Relaxed structures: K2TeBr4I2

In K2TeBr4I2, one Te atom in 4 was replaced by Se or Bi. All runs used one cell of 36 atoms, in which the atoms and the lattice relaxed.

K2TeBr4I2 (I4/m), relaxed in PBEsol (VASP):
{"group": "I4/m", "cell": {"a": 7.516, "c": 11.353}, "sites": [["Br", "8h", 0.183, 0.3107, 0], ["I", "4e", 0, 0, 0.258], ["K", "4d", 0, 0.5, 0.25], ["Te", "2a", 0, 0, 0]]}

Se substituting for Te in K2TeBr4I2 (I4/m), 1 in 4, relaxed in r2SCAN (VASP):
{"group": "I4/m", "cell": {"a": 10.734, "c": 22.967}, "sites": [["Br", "8h", 0.0592, 0.2344, 0], ["Br", "8h", 0.0643, 0.2451, 0.5], ["Br", "16i", 0.065, 0.7449, 0.2495], ["I", "4e", 0, 0, 0.1229], ["I", "4e", 0, 0, 0.3718], ["I", "8g", 0, 0.5, 0.1216], ["K", "16i", 0.2482, 0.2484, 0.124], ["Se", "2a", 0, 0, 0], ["Te", "2b", 0, 0, 0.5], ["Te", "4d", 0, 0.5, 0.25]]}

Se substituting for Te in K2TeBr4I2 (I4/m), 1 in 4, relaxed in PBEsol (VASP):
{"group": "I4/m", "cell": {"a": 10.582, "c": 22.557}, "sites": [["Br", "8h", 0.0538, 0.2376, 0], ["Br", "8h", 0.0642, 0.248, 0.5], ["Br", "16i", 0.0632, 0.7482, 0.2494], ["I", "4e", 0, 0, 0.124], ["I", "4e", 0, 0, 0.3704], ["I", "8g", 0, 0.5, 0.1201], ["K", "16i", 0.2475, 0.2485, 0.1239], ["Se", "2a", 0, 0, 0], ["Te", "2b", 0, 0, 0.5], ["Te", "4d", 0, 0.5, 0.25]]}

Bi substituting for Te in K2TeBr4I2 (I4/m), 1 in 4, spin-polarized, relaxed in r2SCAN (VASP):
{"group": "I4/m", "cell": {"a": 10.852, "c": 22.923}, "sites": [["Bi", "2a", 0, 0, 0], ["Br", "8h", 0.0637, 0.2507, 0], ["Br", "8h", 0.0657, 0.2418, 0.5], ["Br", "16i", 0.067, 0.7411, 0.25], ["I", "4e", 0, 0, 0.1313], ["I", "4e", 0, 0, 0.3714], ["I", "8g", 0, 0.5, 0.1218], ["K", "16i", 0.2479, 0.25, 0.123], ["Te", "2b", 0, 0, 0.5], ["Te", "4d", 0, 0.5, 0.25]]}

Bi substituting for Te in K2TeBr4I2 (I4/m), 1 in 4, spin-polarized, relaxed in PBEsol (VASP):
{"group": "I4/m", "cell": {"a": 10.707, "c": 22.453}, "sites": [["Bi", "2a", 0, 0, 0], ["Br", "8h", 0.0557, 0.2558, 0], ["Br", "8h", 0.0679, 0.2439, 0.5], ["Br", "16i", 0.0646, 0.7439, 0.2499], ["I", "4e", 0, 0, 0.1336], ["I", "4e", 0, 0, 0.3696], ["I", "8g", 0, 0.5, 0.1202], ["K", "16i", 0.2456, 0.2496, 0.1225], ["Te", "2b", 0, 0, 0.5], ["Te", "4d", 0, 0.5, 0.25]]}
